Relaxed surfaces of NiCr2O7 (C2/c)

Miller indices refer to the conventional cell with roughly a = 7.2 Å, b = 7.9 Å, c = 9.5 Å, beta = 104.1°. A slab's termination, or an adsorbate's site, needn't be the most stable one. Unless it was free, the lattice is the bulk crystal's, which may come from another functional.

A (010) slab with H2O added as an adsorbate (8 Cr, 2 H, 4 Ni and 29 O atoms), relaxed in r2SCAN+U with the first 14 atoms held:
43
Lattice="7.1787 0 0 -2.3118 9.2005 0 0 0 23.0454" pbc="T T F"
O 0.685 1.194 5.856
O 5.317 3.423 5.862
O 4.263 1.317 6.981
O 1.757 3.29 6.978
Cr 0.948 1.885 7.229
Cr 5.064 2.726 7.234
O -0.581 2.31 7.999
O 1.812 0.892 8.212
O 4.197 3.712 8.222
O 0.672 5.531 8.207
O 3.028 8.274 8.21
Ni 3.626 0.152 8.384
Ni 2.385 4.453 8.388
O 5.437 6.897 8.363
Cr -0.238 6.469 9.154
Cr 3.93 7.339 9.172
O 0.55 7.849 9.44
O 3.147 5.953 9.452
O 4.197 1.1 10.007
O 1.833 3.47 9.996
O -0.556 5.711 10.539
O 4.217 8.082 10.569
O 0.673 1.351 11.01
O 5.247 3.244 11.104
Cr 4.483 1.852 11.398
Cr 1.468 2.707 11.363
Ni -1.133 4.725 12.136
O -0.579 8.161 12.107
O 2.96 2.242 12.181
Ni 4.836 9.117 12.225
O 0.558 3.657 12.304
O 4.225 5.441 12.348
O 5.381 0.933 12.377
O 1.842 6.907 12.481
Cr 0.29 7.316 13.186
Cr 3.342 6.444 13.294
O -0.472 5.911 13.538
O 4.16 7.827 13.576
O 0.717 0.939 13.882
H 1.503 0.456 14.203
O 0.437 8.192 14.499
H 0.06 0.835 14.58
O 3.009 5.755 14.659

A (010) slab with NH3 added as an adsorbate (8 Cr, 3 H, 1 N, 4 Ni and 28 O atoms), relaxed in r2SCAN+U with the first 14 atoms held:
44
Lattice="7.1787 0 0 -2.3118 9.2005 0 0 0 23.0454" pbc="T T F"
O 0.685 1.194 5.856
O 5.317 3.423 5.862
O 4.263 1.317 6.981
O 1.757 3.29 6.978
Cr 0.948 1.885 7.229
Cr 5.064 2.726 7.234
O -0.581 2.31 7.999
O 1.812 0.892 8.212
O 4.197 3.712 8.222
O 0.672 5.531 8.207
O 3.028 8.274 8.21
Ni 3.626 0.152 8.384
Ni 2.385 4.453 8.388
O 5.437 6.897 8.363
Cr -0.239 6.462 9.158
Cr 3.928 7.336 9.172
O 3.146 5.949 9.441
O 0.546 7.843 9.446
O 1.75 3.474 9.945
O 4.14 1.135 9.995
O -0.548 5.695 10.545
O 4.213 8.052 10.585
O 0.555 1.282 11.065
O 5.34 3.128 11.232
Cr 1.424 2.618 11.267
Cr 4.439 1.794 11.434
Ni -1.113 4.7 12.143
O 2.936 2.244 12.177
O 4.22 5.418 12.209
O -0.624 8.185 12.19
O 1.801 6.831 12.332
Ni 4.746 9.055 12.303
O 5.224 0.747 12.386
O 0.602 3.675 12.518
H 1.164 4.091 13.189
Cr 3.272 6.334 13.167
Cr 0.313 7.289 13.166
O -0.475 5.9 13.552
O 4.067 7.688 13.611
N 0.451 0.745 14.01
H 1.355 0.5 14.424
O 2.837 5.498 14.431
O 0.625 8.096 14.484
H 6.945 0.82 14.761

A (010) slab with NH3 added as an adsorbate (8 Cr, 3 H, 1 N, 4 Ni and 28 O atoms), relaxed in r2SCAN+U with the first 14 atoms held:
44
Lattice="7.1787 0 0 -2.3118 9.2005 0 0 0 23.0454" pbc="T T F"
O 0.685 1.194 5.856
O 5.317 3.423 5.862
O 4.263 1.317 6.981
O 1.757 3.29 6.978
Cr 0.948 1.885 7.229
Cr 5.064 2.726 7.234
O -0.581 2.31 7.999
O 1.812 0.892 8.212
O 4.197 3.712 8.222
O 0.672 5.531 8.207
O 3.028 8.274 8.21
Ni 3.626 0.152 8.384
Ni 2.385 4.453 8.388
O 5.437 6.897 8.363
Cr -0.239 6.469 9.154
Cr 3.93 7.342 9.178
O 0.547 7.849 9.442
O 3.149 5.953 9.453
O 4.17 1.096 10.002
O 1.789 3.481 9.988
O -0.551 5.709 10.54
O 4.228 8.079 10.575
O 0.671 1.331 11.013
O 5.257 3.21 11.106
Cr 1.452 2.696 11.346
Cr 4.464 1.835 11.395
Ni -1.139 4.713 12.121
O 2.938 2.248 12.174
O -0.576 8.175 12.184
O 0.54 3.606 12.338
O 4.216 5.406 12.286
Ni 4.835 9.12 12.298
O 5.335 0.897 12.372
O 1.819 6.828 12.44
Cr 0.3 7.264 13.206
Cr 3.319 6.376 13.253
O -0.496 5.868 13.542
O 4.121 7.758 13.572
N 0.564 0.923 14.004
H 0.456 1.932 13.994
H 1.531 0.707 14.232
O 0.543 8.068 14.539
O 2.989 5.643 14.599
H -0.006 0.549 14.755

A (010) slab (8 Cr, 4 Ni and 28 O atoms), relaxed in r2SCAN+U with the first 14 atoms held:
40
Lattice="7.1787 0 0 -2.3118 9.2005 0 0 0 23.0454" pbc="T T F"
O 0.685 1.194 5.856
O 5.317 3.423 5.862
O 4.263 1.317 6.981
O 1.757 3.29 6.978
Cr 0.948 1.885 7.229
Cr 5.064 2.726 7.234
O -0.581 2.31 7.999
O 1.812 0.892 8.212
O 4.197 3.712 8.222
O 0.672 5.531 8.207
O 3.028 8.274 8.21
Ni 3.626 0.152 8.384
Ni 2.385 4.453 8.388
O 5.437 6.897 8.363
Cr -0.233 6.473 9.157
Cr 3.931 7.329 9.159
O 3.144 5.949 9.446
O 0.548 7.858 9.44
O 4.197 1.135 9.994
O 1.811 3.468 9.995
O -0.544 5.735 10.552
O 4.246 8.068 10.553
O 0.716 1.343 11.1
O 5.293 3.259 11.101
Cr 4.512 1.875 11.387
Cr 1.497 2.727 11.387
O 3.005 2.301 12.184
Ni -1.117 4.751 12.16
Ni 4.816 9.052 12.16
O 5.419 0.935 12.338
O 0.59 3.666 12.339
O 4.25 5.496 12.325
O -0.551 8.308 12.325
O 1.85 6.903 12.525
Cr 3.376 6.483 13.305
Cr 0.323 7.321 13.304
O -0.478 5.913 13.565
O 4.179 7.89 13.567
O 3.107 5.786 14.674
O 0.591 8.017 14.674
